Relaxed structures: SnS2

Hydrostatic pressure was applied to SnS2. The atoms and the lattice relaxed at each pressure.

SnS2 (R-3m), relaxed in LDA (SIESTA):
{"group": "R-3m", "cell": {"a": 3.671, "c": 50.373}, "sites": [["S", "6c", 0, 0, 0.1412], ["S", "6c", 0, 0, 0.251], ["S", "6c", 0, 0, 0.3628], ["Sn", "3a", 0, 0, 0], ["Sn", "6c", 0, 0, 0.4451]]}

SnS2 (R-3m), at 1 GPa, relaxed in r2SCAN+D3(BJ) (VASP):
{"group": "R-3m", "cell": {"a": 3.645, "c": 52.178}, "sites": [["S", "6c", 0, 0, 0.1392], ["S", "6c", 0, 0, 0.2501], ["S", "6c", 0, 0, 0.3613], ["Sn", "3a", 0, 0, 0], ["Sn", "6c", 0, 0, 0.4446]]}

SnS2 (R-3m), at 1 GPa, relaxed in rev-vdW-DF2 (VASP):
{"group": "R-3m", "cell": {"a": 3.673, "c": 51.534}, "sites": [["S", "6c", 0, 0, 0.1401], ["S", "6c", 0, 0, 0.2508], ["S", "6c", 0, 0, 0.3621], ["Sn", "3a", 0, 0, 0], ["Sn", "6c", 0, 0, 0.4447]]}

SnS2 (R-3m), at 1 GPa, relaxed in LDA (SIESTA):
{"group": "R-3m", "cell": {"a": 3.66, "c": 49.35}, "sites": [["S", "6c", 0, 0, 0.1419], ["S", "6c", 0, 0, 0.2516], ["S", "6c", 0, 0, 0.3634], ["Sn", "3a", 0, 0, 0], ["Sn", "6c", 0, 0, 0.4452]]}

SnS2 (R-3m), at 2 GPa, relaxed in r2SCAN+D3(BJ) (VASP):
{"group": "R-3m", "cell": {"a": 3.633, "c": 51.251}, "sites": [["S", "6c", 0, 0, 0.1398], ["S", "6c", 0, 0, 0.2506], ["S", "6c", 0, 0, 0.3618], ["Sn", "3a", 0, 0, 0], ["Sn", "6c", 0, 0, 0.4446]]}

SnS2 (R-3m), at 2 GPa, relaxed in rev-vdW-DF2 (VASP):
{"group": "R-3m", "cell": {"a": 3.66, "c": 50.617}, "sites": [["S", "6c", 0, 0, 0.1407], ["S", "6c", 0, 0, 0.2512], ["S", "6c", 0, 0, 0.3626], ["Sn", "3a", 0, 0, 0], ["Sn", "6c", 0, 0, 0.4448]]}

SnS2 (R-3m), at 2 GPa, relaxed in LDA (SIESTA):
{"group": "R-3m", "cell": {"a": 3.649, "c": 48.619}, "sites": [["S", "6c", 0, 0, 0.1423], ["S", "6c", 0, 0, 0.252], ["S", "6c", 0, 0, 0.3638], ["Sn", "3a", 0, 0, 0], ["Sn", "6c", 0, 0, 0.4452]]}

SnS2 (R-3m), at 3 GPa, relaxed in r2SCAN+D3(BJ) (VASP):
{"group": "R-3m", "cell": {"a": 3.621, "c": 50.539}, "sites": [["S", "6c", 0, 0, 0.1402], ["S", "6c", 0, 0, 0.2509], ["S", "6c", 0, 0, 0.3622], ["Sn", "3a", 0, 0, 0], ["Sn", "6c", 0, 0, 0.4446]]}

SnS2 (R-3m), at 3 GPa, relaxed in rev-vdW-DF2 (VASP):
{"group": "R-3m", "cell": {"a": 3.648, "c": 49.899}, "sites": [["S", "6c", 0, 0, 0.1412], ["S", "6c", 0, 0, 0.2516], ["S", "6c", 0, 0, 0.363], ["Sn", "3a", 0, 0, 0], ["Sn", "6c", 0, 0, 0.4449]]}

SnS2 (R-3m), at 3 GPa, relaxed in LDA (SIESTA):
{"group": "R-3m", "cell": {"a": 3.639, "c": 48.057}, "sites": [["S", "6c", 0, 0, 0.1427], ["S", "6c", 0, 0, 0.2524], ["S", "6c", 0, 0, 0.3641], ["Sn", "3a", 0, 0, 0], ["Sn", "6c", 0, 0, 0.4452]]}

SnS2 (R-3m), at 4 GPa, relaxed in r2SCAN+D3(BJ) (VASP):
{"group": "R-3m", "cell": {"a": 3.61, "c": 49.946}, "sites": [["S", "6c", 0, 0, 0.1406], ["S", "6c", 0, 0, 0.2512], ["S", "6c", 0, 0, 0.3626], ["Sn", "3a", 0, 0, 0], ["Sn", "6c", 0, 0, 0.4447]]}

SnS2 (R-3m), at 4 GPa, relaxed in rev-vdW-DF2 (VASP):
{"group": "R-3m", "cell": {"a": 3.637, "c": 49.316}, "sites": [["S", "6c", 0, 0, 0.1416], ["S", "6c", 0, 0, 0.2519], ["S", "6c", 0, 0, 0.3634], ["Sn", "3a", 0, 0, 0], ["Sn", "6c", 0, 0, 0.4449]]}

SnS2 (R-3m), at 4 GPa, relaxed in LDA (SIESTA):
{"group": "R-3m", "cell": {"a": 3.629, "c": 47.591}, "sites": [["S", "6c", 0, 0, 0.143], ["S", "6c", 0, 0, 0.2527], ["S", "6c", 0, 0, 0.3644], ["Sn", "3a", 0, 0, 0], ["Sn", "6c", 0, 0, 0.4452]]}
